Relaxed crystal structures

Rb2HgSnS4 (I-42m), relaxed in r2SCAN:
{"group": "I-42m", "cell": {"a": 8.057, "c": 6.906}, "sites": [["Rb", "4c", 0, 0.5, 0], ["Hg", "2a", 0, 0, 0], ["Sn", "2b", 0, 0, 0.5], ["S", "8i", 0.1613, 0.1613, 0.272]]}

MgHgSn2S4 (I-42m), relaxed in r2SCAN:
{"group": "I-42m", "cell": {"a": 7.195, "c": 6.684}, "sites": [["Sn", "4c", 0, 0.5, 0], ["Hg", "2a", 0, 0, 0], ["Mg", "2b", 0, 0, 0.5], ["S", "8i", 0.1876, 0.1876, 0.2653]]}

Hg2SnSe4 (I-42m), relaxed in r2SCAN:
{"group": "I-42m", "cell": {"a": 6.069, "c": 11.395}, "sites": [["Hg", "4d", 0, 0.5, 0.25], ["Sn", "2a", 0, 0, 0], ["Se", "8i", 0.2601, 0.2601, 0.1092]]}

HgSn4Se4 (I-42m), relaxed in r2SCAN:
{"group": "I-42m", "cell": {"a": 6.095, "c": 16.834}, "sites": [["Hg", "2a", 0, 0, 0], ["Sn", "8i", 0.2334, 0.2334, 0.8372], ["Se", "8i", 0.2367, 0.2367, 0.1771]]}

HgSn4Se4 (I-42m), relaxed in PBE:
{"group": "I-42m", "cell": {"a": 6.093, "c": 16.891}, "sites": [["Hg", "2a", 0, 0, 0], ["Sn", "8i", 0.2516, 0.2516, 0.8342], ["Se", "8i", 0.2566, 0.2566, 0.1726]]}

Hg2BeSnS4 (I-42m), relaxed in r2SCAN:
{"group": "I-42m", "cell": {"a": 6.03, "c": 10.372}, "sites": [["Sn", "2a", 0, 0, 0], ["Be", "2b", 0, 0, 0.5], ["Hg", "4d", 0, 0.5, 0.25], ["S", "8i", 0.2037, 0.2037, 0.3836]]}

SrHg2BeS4 (I-42m), relaxed in r2SCAN:
{"group": "I-42m", "cell": {"a": 6.598, "c": 8.105}, "sites": [["Sr", "2a", 0, 0, 0], ["Be", "2b", 0, 0, 0.5], ["Hg", "4d", 0, 0.5, 0.25], ["S", "8i", 0.1945, 0.1945, 0.3698]]}
